Relaxed point defects in InNaCdI2Br2 (Pnma)

Each is one defect in a periodic cell, named by the atoms that it adds and removes. Nearby atoms may have rearranged, and its site needn't be the most stable one. Unless it was free, the lattice is the bulk crystal's, which may come from another functional.

Br in place of one Na atom (Br25Cd12I24In12Na11, charge -1, atomic moments summing to 0.7 μB), relaxed in r2SCAN:
84
Lattice="0 -13.0068 0 -14.0981 0 0 0 0 -15.5162" pbc="T T T"
Br -8.298 -11.879 -15.273
Br -4.817 -11.925 -15.308
Br -5.412 -7.712 -15.142
Br -5.408 -3.128 -15.133
I -1.323 -7.596 -14.275
I -1.319 -3.259 -14.27
I -1.266 -11.936 -14.233
Na -8.084 -7.735 -13.855
Na -8.08 -3.109 -13.848
Cd -13.358 -9.805 -13.617
Cd -13.386 -5.431 -13.635
Cd -13.347 -1.051 -13.615
In -4.217 -9.84 -13.189
In -4.274 -5.421 -13.224
In -4.217 -1 -13.182
I -11.397 -7.6 -13.057
I -11.427 -11.929 -12.989
I -11.395 -3.259 -13.046
Br -7.098 -9.886 -12.183
Br -7.182 -5.422 -12.195
Br -7.108 -0.944 -12.193
Br -0.213 -9.746 -10.999
Br -0.188 -5.425 -11.022
Br -0.213 -1.101 -10.999
I -4.23 -7.562 -10.152
I -4.233 -3.267 -10.153
In -11.32 -9.79 -10.053
In -11.321 -1.056 -10.058
I -4.23 -11.917 -10.013
In -11.305 -5.427 -9.997
Cd -6.238 -9.755 -9.632
Cd -6.226 -5.414 -9.617
Cd -6.25 -1.071 -9.634
Na -1.034 -11.927 -9.218
Na -1.065 -7.587 -9.246
Na -1.062 -3.257 -9.247
I -8.3 -7.626 -9.086
I -8.318 -3.213 -9.083
I -8.367 -11.92 -8.876
Br -12.427 -11.927 -8.065
Br -12.459 -7.611 -8.105
Br -12.456 -3.239 -8.107
Br -1.652 -9.743 -7.266
Br -1.669 -5.422 -7.308
Br -1.647 -1.105 -7.267
I -5.697 -5.42 -6.701
I -5.725 -9.716 -6.63
I -5.73 -1.12 -6.623
Na -13.084 -5.424 -6.184
Na -13.036 -9.758 -6.118
Cd -7.777 -7.612 -6.13
Cd -7.77 -3.241 -6.131
Na -13.028 -1.088 -6.118
Cd -7.871 -11.928 -5.947
I -9.772 -5.424 -5.928
I -9.771 -9.686 -5.359
In -2.776 -7.608 -5.354
In -2.772 -3.241 -5.356
In -2.785 -11.931 -5.329
I -9.775 -1.182 -5.342
Br -13.94 -11.929 -4.356
Br -13.902 -7.567 -4.346
Br -13.894 -3.283 -4.348
Br -6.881 -11.921 -3.402
Br -6.896 -7.421 -3.439
Br -6.884 -3.395 -3.436
In -9.538 -3.881 -2.559
In -9.509 -6.85 -2.507
I -2.74 -9.73 -2.363
I -2.731 -1.116 -2.359
I -2.682 -5.427 -2.288
In -9.889 -11.925 -2.068
Cd -0.817 -11.932 -1.724
Cd -0.744 -7.641 -1.726
Cd -0.734 -3.216 -1.723
Na -5.816 -5.414 -1.459
Na -6.467 -9.977 -1.233
Na -6.459 -0.853 -1.232
I -12.873 -9.787 -1.097
I -12.765 -5.437 -1.066
I -12.857 -1.077 -1.098
Br -9.23 -8.916 -0.917
Br -9.197 -1.888 -0.872
Br -8.467 -5.417 -0.155

Br in place of one Cd atom (Br25Cd11I24In12Na12, charge +1), loosely relaxed in r2SCAN:
84
Lattice="0 -13.0068 0 -14.0981 0 0 0 0 -15.5162" pbc="T T T"
Br -5.544 -11.962 -15.139
Br -5.478 -3.167 -15.101
Br -5.545 -7.666 -15.048
I -1.366 -11.905 -14.365
I -1.359 -7.584 -14.335
I -1.374 -3.208 -14.342
Na -8.174 -11.875 -13.879
Na -8.139 -3.195 -13.862
Na -8.166 -7.802 -13.801
Cd -13.405 -1.071 -13.753
Cd -13.393 -9.743 -13.718
Cd -13.395 -5.383 -13.742
I -11.402 -11.925 -13.179
In -4.28 -9.798 -13.194
I -11.385 -7.574 -13.189
In -4.291 -5.422 -13.215
I -11.391 -3.215 -13.154
In -4.273 -1.062 -13.211
Br -7.357 -5.468 -12.207
Br -7.348 -1.013 -12.068
Br -7.281 -9.876 -11.991
Br -0.161 -9.763 -11.096
Br -0.184 -5.404 -11.138
Br -0.183 -1.063 -11.109
I -4.286 -7.512 -10.315
I -4.358 -3.381 -10.31
I -4.292 -11.937 -10.111
In -11.341 -9.737 -10.08
In -11.323 -5.424 -10.15
In -11.375 -1.082 -10.133
Cd -6.404 -5.484 -9.586
Cd -6.151 -1.176 -9.569
Cd -6.135 -9.655 -9.494
Na -0.978 -11.924 -9.259
Na -1.034 -7.58 -9.333
Na -1.02 -3.246 -9.325
I -8.469 -3.26 -8.954
I -8.359 -11.945 -8.779
I -8.378 -7.638 -8.841
Br -12.427 -7.537 -8.184
Br -12.355 -11.938 -8.078
Br -12.397 -3.249 -8.135
Br -1.594 -9.728 -7.37
Br -1.706 -5.408 -7.45
Br -1.651 -1.117 -7.381
I -5.454 -1.411 -6.758
I -5.344 -9.518 -6.712
I -5.876 -5.483 -6.583
Br -7.927 -11.945 -6.237
Na -13.068 -9.705 -6.199
Na -13.144 -5.41 -6.218
Cd -7.682 -3.157 -6.159
Na -13.124 -1.111 -6.192
Cd -7.564 -7.921 -5.857
In -2.779 -11.92 -5.463
In -2.745 -7.538 -5.4
In -2.769 -3.316 -5.43
I -10.061 -9.176 -5.153
I -9.832 -1.537 -4.709
I -9.758 -5.271 -4.649
Br -13.894 -11.908 -4.415
Br -13.878 -7.543 -4.367
Br -13.921 -3.266 -4.403
Br -7.039 -11.884 -3.528
Br -6.456 -3.283 -3.361
Br -6.841 -7.583 -3.246
In -9.95 -11.672 -2.686
In -8.986 -3.339 -2.646
I -2.757 -9.748 -2.381
I -2.748 -1.072 -2.408
I -2.72 -5.404 -2.303
In -10.063 -7.673 -2.244
Cd -0.772 -11.917 -1.828
Cd -0.764 -7.579 -1.785
Cd -0.734 -3.212 -1.792
Na -6.091 -9.798 -1.569
Na -5.918 -0.965 -1.616
Na -5.816 -5.515 -1.45
I -12.827 -9.74 -1.155
I -12.811 -1.06 -1.178
I -12.797 -5.366 -1.137
Br -8.852 -1.395 -0.847
Br -8.758 -5.048 -0.661
Br -8.776 -9.87 -0.365

Br in place of one Cd atom (Br25Cd11I24In12Na12, charge -1), relaxed in r2SCAN:
84
Lattice="0 -13.0068 0 -14.0981 0 0 0 0 -15.5162" pbc="T T T"
Br -5.329 -7.633 -15.167
Br -5.316 -11.793 -14.998
Br -5.32 -3.249 -15.012
I -1.264 -7.541 -14.435
I -1.333 -11.774 -14.338
I -1.334 -3.23 -14.343
Na -8.009 -7.732 -14.022
Na -8.032 -11.706 -13.879
Cd -13.302 -9.706 -13.746
Cd -13.338 -5.342 -13.749
Na -7.926 -3.252 -13.581
Cd -13.386 -1.009 -13.577
I -11.316 -7.519 -13.264
I -11.347 -11.861 -13.084
In -4.111 -9.677 -13.112
In -4.101 -5.459 -13.137
I -11.383 -3.196 -13.065
In -4.08 -0.996 -13.06
Br -7.083 -5.617 -12.279
Br -7.047 -9.662 -12.197
Br -7.068 -0.926 -12.231
Br -0.259 -5.448 -11.174
Br -0.179 -9.647 -11.148
Br -0.347 -1.018 -11.117
I -4.354 -3.242 -10.256
I -4.253 -11.935 -10.104
In -11.295 -9.698 -10.083
I -4.203 -7.632 -10.129
In -11.404 -5.464 -10.107
In -11.073 -0.956 -9.662
Cd -6.215 -5.521 -9.588
Cd -6.269 -9.78 -9.48
I -8.424 -3.366 -9.493
Cd -6.383 -0.97 -9.534
Na -1.098 -11.825 -9.364
Na -1.151 -3.25 -9.402
Na -1.02 -7.562 -9.267
I -8.347 -11.821 -9.151
I -8.324 -7.626 -9.022
Br -12.578 -3.352 -8.255
Br -12.577 -11.729 -8.191
Br -12.463 -7.565 -8.094
Br -1.723 -5.377 -7.382
Br -1.758 -1.068 -7.425
Br -1.67 -9.719 -7.309
I -5.682 -5.471 -6.712
I -6.094 -1.374 -6.678
I -5.677 -9.776 -6.6
Cd -8.486 -2.96 -6.626
Br -10.202 -0.959 -6.616
Na -13.143 -1.062 -6.305
Na -13.116 -5.364 -6.202
Na -13.031 -9.699 -6.11
Cd -7.601 -7.673 -6.047
I -9.611 -5.419 -5.782
In -2.982 -7.569 -5.51
In -2.944 -3.213 -5.513
In -2.859 -11.897 -5.443
I -9.8 -9.552 -5.259
Br -14.08 -3.168 -4.467
Br -13.925 -11.935 -4.414
Br -13.877 -7.509 -4.404
I -10.641 -2.613 -3.444
Br -6.846 -7.462 -3.332
Br -6.703 -12.056 -3.239
Br -6.421 -3.21 -3.175
In -9.543 -11.891 -2.861
In -9.887 -7.646 -2.609
I -2.701 -9.708 -2.423
I -2.663 -5.363 -2.395
I -2.675 -1.028 -2.358
In -8.602 -3.094 -1.878
Cd -0.718 -11.831 -1.79
Cd -0.682 -7.538 -1.841
Cd -0.674 -3.171 -1.775
Na -5.99 -9.783 -1.617
Na -5.67 -5.493 -1.458
Na -5.631 -0.896 -1.347
I -12.722 -9.705 -1.213
I -12.751 -5.308 -1.169
I -12.85 -0.947 -0.954
Br -8.731 -9.741 -0.533
Br -8.626 -5.16 -0.369
Br -8.514 -1.161 -0.194

Br in place of one Cd atom (Br25Cd11I24In12Na12, charge -3), loosely relaxed in r2SCAN:
84
Lattice="0 -13.0068 0 -14.0981 0 0 0 0 -15.5162" pbc="T T T"
Br -5.218 -7.564 -15.1
Br -5.227 -3.272 -15.128
Br -5.27 -11.932 -14.971
I -1.248 -11.935 -14.407
I -1.25 -7.603 -14.332
I -1.26 -3.267 -14.331
Na -8.036 -11.92 -14.012
Na -7.93 -7.585 -13.971
Na -7.933 -3.258 -14
Cd -13.307 -9.768 -13.728
Cd -13.31 -5.435 -13.696
Cd -13.311 -1.09 -13.727
I -11.335 -11.931 -13.106
In -4.122 -9.752 -13.107
I -11.334 -7.596 -13.104
In -4.176 -5.417 -13.109
I -11.338 -3.263 -13.12
In -4.129 -1.098 -13.113
Br -7.035 -9.682 -12.279
Br -7.045 -1.174 -12.279
Br -7.165 -5.411 -12.123
Br -0.197 -9.806 -11.117
Br -0.195 -5.433 -11.114
Br -0.204 -1.062 -11.118
I -4.287 -7.599 -10.206
I -4.31 -3.283 -10.202
I -4.278 -11.946 -10.133
In -11.296 -5.427 -10.06
In -11.312 -9.799 -10.022
In -11.315 -1.068 -10.027
I -8.43 -11.917 -9.58
Cd -6.382 -9.805 -9.572
Cd -6.403 -1.044 -9.566
Cd -6.289 -5.433 -9.493
Na -1.089 -7.624 -9.323
Na -1.11 -3.258 -9.333
Na -1.117 -11.929 -9.192
I -8.423 -7.601 -9.014
I -8.444 -3.206 -8.948
Br -12.487 -7.565 -8.195
Br -12.504 -3.281 -8.186
Br -12.482 -11.943 -8.111
Br -1.716 -9.676 -7.388
Br -1.665 -5.44 -7.396
Br -1.773 -1.204 -7.411
I -5.617 -1.445 -6.75
I -5.69 -9.562 -6.738
I -5.728 -5.488 -6.664
Na -13.206 -9.755 -6.162
Na -13.006 -5.427 -6.191
Na -13.32 -1.12 -6.195
Br -8.322 -12.133 -6.032
Cd -7.846 -7.672 -5.943
Cd -8.08 -2.783 -5.876
In -2.923 -7.611 -5.502
I -9.63 -5.332 -5.515
In -2.921 -3.315 -5.48
In -3.786 -11.95 -5.208
I -10.246 -9.149 -5.181
I -10.554 -1.662 -4.932
Br -13.901 -11.937 -4.408
Br -13.971 -7.536 -4.413
Br -14.037 -3.351 -4.413
In -9.195 -11.89 -3.462
Br -6.817 -7.62 -3.321
Br -6.89 -3.154 -3.345
Br -5.936 -11.894 -3.203
I -2.674 -9.75 -2.31
I -2.721 -5.441 -2.264
I -2.688 -1.107 -2.314
In -9.806 -7.616 -2.202
In -9.844 -3.266 -2.108
Cd -0.662 -11.933 -1.872
Cd -0.705 -7.619 -1.809
Cd -0.73 -3.254 -1.793
Na -5.996 -5.406 -1.573
Na -5.976 -9.73 -1.399
Na -5.989 -1.082 -1.427
I -12.728 -1.125 -1.155
I -12.706 -9.747 -1.15
I -12.778 -5.443 -1.125
Br -8.637 -9.679 -0.298
Br -8.65 -1.134 -0.298
Br -8.541 -5.441 -0.194

Br in place of one Cd atom (Br25Cd11I24In12Na12, charge -2, atomic moments summing to 0.7 μB), loosely relaxed in r2SCAN:
84
Lattice="0 -13.0068 0 -14.0981 0 0 0 0 -15.5162" pbc="T T T"
Br -5.155 -7.646 -15.074
Br -5.253 -11.904 -14.997
Br -5.185 -3.273 -14.943
I -1.227 -7.535 -14.464
I -1.271 -11.832 -14.399
I -1.274 -3.251 -14.388
Na -7.987 -11.871 -13.957
Na -7.863 -7.669 -13.908
Cd -13.298 -9.709 -13.773
Cd -13.3 -5.369 -13.77
Na -7.87 -3.303 -13.732
Cd -13.348 -1.044 -13.651
I -11.329 -7.54 -13.252
I -11.346 -11.871 -13.138
In -4.075 -9.767 -13.071
I -11.359 -3.225 -13.096
In -4.044 -5.442 -13.04
In -4.089 -1.055 -13.019
Br -6.987 -9.731 -12.231
Br -7.012 -5.547 -12.162
Br -7.067 -1.039 -12.212
Br -0.252 -9.638 -11.206
Br -0.277 -5.439 -11.187
Br -0.373 -1.048 -11.165
In -11.348 -9.686 -10.122
I -4.221 -7.629 -10.115
In -11.403 -5.449 -10.128
I -4.364 -3.231 -10.123
I -4.312 -11.979 -10.044
In -11.231 -0.978 -9.923
Cd -6.289 -9.749 -9.483
Cd -6.251 -5.478 -9.495
Cd -6.507 -0.999 -9.471
Na -1.218 -11.839 -9.432
Na -1.191 -3.254 -9.376
I -8.389 -11.749 -9.285
Na -1.055 -7.55 -9.273
I -8.476 -3.361 -9.315
I -8.372 -7.582 -8.985
Br -12.73 -11.654 -8.351
Br -12.622 -3.374 -8.297
Br -12.494 -7.541 -8.124
Br -1.745 -5.399 -7.359
Br -1.767 -1.064 -7.406
Br -1.727 -9.708 -7.323
Br -10.346 -0.769 -7.098
I -5.727 -9.778 -6.584
I -5.723 -5.484 -6.641
I -6.199 -1.302 -6.58
Cd -8.683 -2.721 -6.376
Na -13.137 -1.077 -6.321
Na -13.048 -9.702 -6.184
Na -13.113 -5.37 -6.205
Cd -7.675 -7.649 -5.98
I -9.691 -5.277 -5.567
In -3.031 -7.582 -5.493
In -2.946 -3.224 -5.466
In -2.912 -11.888 -5.439
I -9.844 -9.488 -5.257
Br -13.93 -11.928 -4.472
Br -14.037 -3.194 -4.487
Br -13.894 -7.535 -4.443
I -10.183 -1.742 -3.891
Br -6.779 -7.513 -3.286
Br -6.627 -11.966 -3.207
Br -6.492 -3.326 -3.121
In -9.442 -11.711 -2.655
I -2.658 -9.738 -2.414
In -9.748 -7.6 -2.413
I -2.636 -5.383 -2.389
I -2.662 -1.057 -2.36
In -8.96 -3.444 -2.043
Cd -0.64 -7.551 -1.868
Cd -0.649 -11.892 -1.835
Cd -0.631 -3.188 -1.822
Na -5.91 -9.777 -1.51
Na -5.707 -5.489 -1.379
Na -5.804 -1.031 -1.394
I -12.694 -9.715 -1.228
I -12.666 -5.309 -1.224
I -12.742 -1.019 -1.055
Br -8.601 -9.65 -0.33
Br -8.566 -1.329 -0.277
Br -8.453 -5.452 -0.117

Br in place of one In atom (Br25Cd12I24In11Na12, charge +2), loosely relaxed in r2SCAN:
84
Lattice="0 -13.0068 0 -14.0981 0 0 0 0 -15.5162" pbc="T T T"
Br -5.384 -3.295 -15.262
Br -5.365 -11.91 -15.227
Br -5.373 -7.555 -15.214
I -1.325 -11.85 -14.432
I -1.349 -3.236 -14.385
I -1.404 -7.557 -14.175
Na -8.089 -11.919 -14.067
Na -8.112 -3.256 -14.07
Na -8.096 -7.581 -14.028
Cd -13.327 -1.03 -13.678
Cd -13.429 -5.364 -13.633
Cd -13.432 -9.762 -13.461
In -4.369 -1.075 -13.272
In -4.361 -9.761 -13.198
In -4.392 -5.407 -13.223
I -11.37 -11.881 -12.933
I -11.428 -7.501 -12.852
I -11.454 -3.272 -12.942
Br -7.326 -1.089 -12.262
Br -7.322 -9.751 -12.229
Br -7.317 -5.412 -12.242
Br -0.285 -0.944 -11.197
Br -0.326 -5.639 -11.051
Br -0.368 -9.753 -10.934
I -4.433 -11.934 -10.234
I -4.426 -7.577 -10.187
I -4.475 -3.248 -10.155
In -11.495 -5.673 -10.069
Na -1.409 -3.264 -10.12
In -11.293 -0.971 -10.092
In -11.363 -9.822 -9.952
Cd -6.416 -9.755 -9.637
Cd -6.468 -5.442 -9.614
Cd -6.481 -1.059 -9.64
Na -1.218 -11.983 -9.304
Na -1.314 -7.641 -9.105
I -8.522 -11.917 -9.004
I -8.556 -7.552 -9.021
I -8.522 -3.261 -9.011
Br -12.689 -3.6 -8.509
Br -12.632 -11.871 -8.08
Br -12.616 -7.597 -8.101
Br -0.572 -1.949 -7.646
Br -1.7 -5.622 -6.858
I -5.809 -9.764 -6.733
I -5.774 -5.444 -6.694
I -5.85 -1.092 -6.7
Br -2.204 -0.032 -6.742
Br -1.946 -9.354 -6.563
Na -12.998 -9.781 -6.143
Cd -7.797 -7.604 -6.053
Na -12.871 -5.323 -6.145
Cd -7.783 -3.273 -6.059
Cd -7.807 -11.896 -6.017
Na -12.883 -0.796 -5.761
I -9.805 -9.743 -5.474
I -9.777 -5.406 -5.44
I -9.781 -1.089 -5.433
In -2.886 -2.792 -5.27
In -1.84 -7.398 -4.928
Br -13.823 -3.204 -4.291
Br -13.434 -7.521 -4.219
Br -13.362 -11.682 -4.055
Br -6.858 -11.901 -3.419
Br -6.914 -7.603 -3.419
Br -6.851 -3.259 -3.43
I -2.835 -5.71 -2.959
I -2.448 -9.575 -2.559
In -9.786 -11.869 -2.452
In -9.811 -7.607 -2.404
In -9.784 -3.226 -2.43
I -2.55 -1.044 -2.338
Cd -0.578 -11.863 -1.76
Cd -0.439 -2.975 -1.69
Na -6.048 -9.732 -1.61
Na -6.188 -5.447 -1.61
Na -6.035 -1.082 -1.632
Cd -0.537 -7.72 -1.381
I -12.852 -5.398 -1.067
I -12.549 -0.993 -0.969
I -12.579 -9.673 -0.804
Br -8.696 -1.088 -0.467
Br -8.7 -9.716 -0.428
Br -8.834 -5.439 -0.42

Br in place of one In atom (Br25Cd12I24In11Na12, charge -2), relaxed in r2SCAN:
84
Lattice="0 -13.0068 0 -14.0981 0 0 0 0 -15.5162" pbc="T T T"
Br -5.403 -7.581 -15.251
Br -5.376 -3.242 -15.262
Br -5.406 -11.934 -15.248
I -1.224 -11.95 -14.173
I -1.247 -3.261 -14.185
Na -8.133 -11.931 -14.119
Na -8.114 -7.58 -14.109
I -1.212 -7.493 -14.148
Na -8.085 -3.25 -14.115
Cd -13.307 -9.751 -13.572
Cd -13.259 -5.396 -13.571
Cd -13.285 -1.055 -13.586
In -4.188 -9.756 -13.399
In -4.254 -5.419 -13.328
In -4.243 -1.083 -13.315
I -11.254 -11.915 -12.985
I -11.26 -7.557 -13.002
I -11.274 -3.233 -13.03
Br -7.235 -9.76 -12.362
Br -7.236 -5.408 -12.33
Br -7.233 -1.083 -12.314
Br -0.134 -9.732 -11
Br -0.121 -5.378 -10.971
Br -0.12 -1.081 -10.984
I -4.347 -11.913 -10.284
I -4.34 -7.574 -10.305
I -4.331 -3.242 -10.272
In -11.345 -9.733 -9.948
In -11.304 -5.394 -9.926
In -11.314 -1.092 -9.932
Cd -6.37 -9.737 -9.772
Cd -6.31 -5.411 -9.694
Cd -6.314 -1.075 -9.681
Na -1.074 -7.477 -9.17
Na -0.992 -3.251 -9.194
Na -1.109 -11.958 -9.145
I -8.427 -11.946 -9.099
I -8.439 -7.525 -9.143
I -8.381 -3.257 -9.086
Br -12.46 -11.926 -8.059
Br -12.44 -7.54 -8.036
Br -12.396 -3.255 -7.996
Br -1.68 -9.685 -7.537
Br -1.703 -1.178 -7.382
Br -1.748 -5.306 -7.324
I -5.89 -9.732 -6.853
I -5.739 -5.434 -6.731
I -5.767 -1.07 -6.733
Na -13.269 -9.762 -6.154
Cd -7.826 -11.943 -6.09
Cd -7.839 -7.563 -6.12
Na -13.273 -5.465 -6.078
Cd -7.746 -3.241 -6.11
Na -13.238 -1.034 -6.102
I -9.828 -9.745 -5.531
I -9.773 -5.395 -5.511
In -2.775 -3.145 -5.455
I -9.802 -1.104 -5.535
In -3.111 -8.873 -5.081
Br -3.444 -11.586 -4.754
Br -13.848 -3.235 -4.281
Br -13.449 -11.878 -4.189
Br -13.686 -7.653 -4.211
Br -6.88 -7.613 -3.485
Br -6.864 -3.247 -3.465
Br -7.089 -11.942 -3.439
In -10.018 -11.917 -2.485
In -9.873 -7.63 -2.473
In -9.843 -3.228 -2.463
I -2.634 -5.443 -2.248
I -2.604 -1.113 -2.127
Cd -0.706 -11.92 -1.88
Na -5.966 -9.816 -1.769
I -2.563 -9.684 -1.698
Cd -0.619 -7.531 -1.707
Na -5.965 -5.428 -1.715
Cd -0.71 -3.258 -1.675
Na -5.977 -1.055 -1.725
I -12.698 -5.379 -1.029
I -12.697 -1.102 -0.994
I -12.662 -9.727 -0.928
Br -8.676 -9.743 -0.536
Br -8.687 -5.415 -0.547
Br -8.698 -1.104 -0.521

Br in place of one In atom (Br25Cd12I24In11Na12, charge +1, atomic moments summing to 0.7 μB), relaxed in r2SCAN:
84
Lattice="0 -13.0068 0 -14.0981 0 0 0 0 -15.5162" pbc="T T T"
Br -5.342 -12.007 -15.293
Br -5.355 -7.638 -15.269
Br -5.354 -3.368 -15.328
I -1.285 -11.945 -14.368
I -1.28 -3.354 -14.383
Na -8.085 -11.979 -14.119
Na -8.084 -7.654 -14.069
I -1.373 -7.605 -14.072
Na -8.083 -3.353 -14.124
Cd -13.314 -1.092 -13.643
Cd -13.396 -9.829 -13.476
Cd -13.371 -5.427 -13.533
In -4.264 -1.178 -13.35
In -4.31 -9.835 -13.291
In -4.334 -5.473 -13.264
I -11.353 -11.922 -12.957
I -11.436 -7.617 -12.974
I -11.371 -3.306 -13.006
Br -7.258 -1.171 -12.363
Br -7.27 -9.837 -12.287
Br -7.266 -5.482 -12.284
Br -0.266 -1.114 -11.132
Br -0.288 -5.464 -10.972
Br -0.365 -9.773 -10.915
I -4.372 -7.67 -10.254
I -4.397 -12.002 -10.243
I -4.347 -3.328 -10.246
In -11.337 -5.473 -10.041
In -11.335 -1.045 -10.04
In -11.424 -9.772 -9.901
Cd -6.379 -1.188 -9.792
Cd -6.418 -9.814 -9.679
Cd -6.347 -5.494 -9.655
Na -1.234 -12.067 -9.374
Na -1.042 -3.256 -9.412
Na -1.236 -7.529 -9.182
I -8.442 -12.033 -9.057
I -8.464 -7.62 -9.071
I -8.416 -3.33 -9.062
Br -12.448 -3.211 -8.186
Br -12.705 -11.895 -8.09
Br -12.65 -7.602 -8.035
Br -1.566 -1.268 -7.462
Br -1.597 -5.13 -7.017
I -5.881 -9.833 -6.781
I -5.813 -1.212 -6.799
I -5.719 -5.527 -6.727
Br -2.151 -8.868 -6.566
Na -12.727 -5.253 -6.251
Cd -7.888 -11.918 -6.075
Na -13.208 -9.819 -6.104
Cd -7.784 -7.684 -6.121
Cd -7.766 -3.385 -6.087
Na -13.013 -1.089 -6.111
I -9.874 -9.788 -5.545
I -9.717 -5.502 -5.459
I -9.747 -1.164 -5.516
In -3.149 -1.373 -5.281
Br -3.262 -11.855 -5.074
In -1.747 -6.842 -5.131
Br -13.464 -7.438 -4.282
Br -13.619 -3.289 -4.279
Br -13.431 -11.961 -4.196
Br -6.928 -12 -3.487
Br -6.909 -7.697 -3.471
Br -6.852 -3.313 -3.466
I -2.829 -5.636 -2.952
In -9.85 -11.962 -2.509
In -9.825 -3.278 -2.468
In -9.808 -7.72 -2.438
I -2.432 -9.63 -2.334
I -2.515 -1.247 -2.165
Cd -0.578 -11.884 -1.837
Na -5.987 -9.841 -1.712
Na -6.18 -5.531 -1.669
Cd -0.311 -3.15 -1.729
Na -6.07 -1.142 -1.666
Cd -0.545 -7.794 -1.321
I -12.795 -5.552 -1.038
I -12.536 -1.053 -0.977
I -12.562 -9.797 -0.902
Br -8.66 -9.806 -0.494
Br -8.811 -5.513 -0.475
Br -8.704 -1.161 -0.498

Br in place of one In atom (Br25Cd12I24In11Na12, charge -1, atomic moments summing to 0.7 μB), relaxed in r2SCAN:
84
Lattice="0 -13.0068 0 -14.0981 0 0 0 0 -15.5162" pbc="T T T"
Br -5.415 -11.9 -15.253
Br -5.41 -7.587 -15.237
Br -5.4 -3.217 -15.236
I -1.235 -11.884 -14.239
I -1.248 -7.536 -14.221
I -1.216 -3.258 -14.183
Na -8.14 -11.917 -14.114
Na -8.123 -7.576 -14.083
Na -8.108 -3.224 -14.078
Cd -13.335 -9.722 -13.568
Cd -13.256 -5.388 -13.6
Cd -13.277 -1.051 -13.588
In -4.249 -9.74 -13.332
In -4.262 -5.396 -13.328
In -4.246 -1.062 -13.34
I -11.301 -11.872 -13.014
I -11.304 -7.569 -13.026
I -11.266 -3.227 -13.008
Br -7.247 -9.753 -12.339
Br -7.242 -5.41 -12.314
Br -7.236 -1.037 -12.306
Br -0.197 -9.719 -10.967
Br -0.105 -5.402 -11.007
Br -0.126 -1.055 -11.015
I -4.326 -7.557 -10.28
I -4.339 -3.231 -10.292
I -4.333 -11.888 -10.231
In -11.368 -9.729 -9.958
In -11.28 -5.385 -9.933
In -11.318 -1.062 -9.924
Cd -6.325 -9.711 -9.758
Cd -6.315 -5.383 -9.701
Cd -6.324 -1.073 -9.706
Na -0.978 -3.281 -9.261
Na -1.114 -11.983 -9.168
Na -1.053 -7.429 -9.195
I -8.379 -7.558 -9.077
I -8.4 -3.245 -9.099
I -8.365 -11.858 -9.025
Br -12.478 -11.901 -8.039
Br -12.438 -7.541 -8.018
Br -12.393 -3.248 -8.026
Br -1.682 -1.236 -7.461
Br -1.565 -9.654 -7.429
Br -1.766 -5.3 -7.347
I -5.804 -1.107 -6.766
I -5.772 -9.653 -6.749
I -5.75 -5.389 -6.739
Cd -7.79 -11.962 -6.062
Na -13 -9.741 -6.083
Cd -7.801 -7.488 -6.082
Na -13.295 -5.455 -6.091
Cd -7.805 -3.233 -6.112
Na -13.258 -1.03 -6.102
I -9.732 -9.72 -5.514
I -9.796 -5.384 -5.518
In -2.761 -3.149 -5.467
I -9.811 -1.074 -5.515
In -2.99 -9.556 -5.149
Br -3.313 -12.07 -4.964
Br -14.022 -7.674 -4.312
Br -13.862 -3.233 -4.279
Br -13.536 -11.869 -4.191
Br -6.864 -7.568 -3.454
Br -6.875 -3.235 -3.474
Br -6.99 -11.893 -3.444
In -9.99 -11.915 -2.484
In -9.842 -7.571 -2.456
In -9.826 -3.221 -2.466
I -2.669 -5.403 -2.189
I -2.663 -9.696 -1.999
I -2.581 -1.1 -1.997
Cd -0.623 -11.951 -1.771
Cd -0.656 -7.502 -1.706
Na -5.977 -5.399 -1.674
Cd -0.684 -3.265 -1.67
Na -5.983 -1.054 -1.722
Na -6.09 -9.753 -1.648
I -12.697 -5.392 -1.056
I -12.742 -9.7 -0.997
I -12.67 -1.102 -0.983
Br -8.762 -9.723 -0.506
Br -8.694 -5.405 -0.523
Br -8.692 -1.074 -0.533
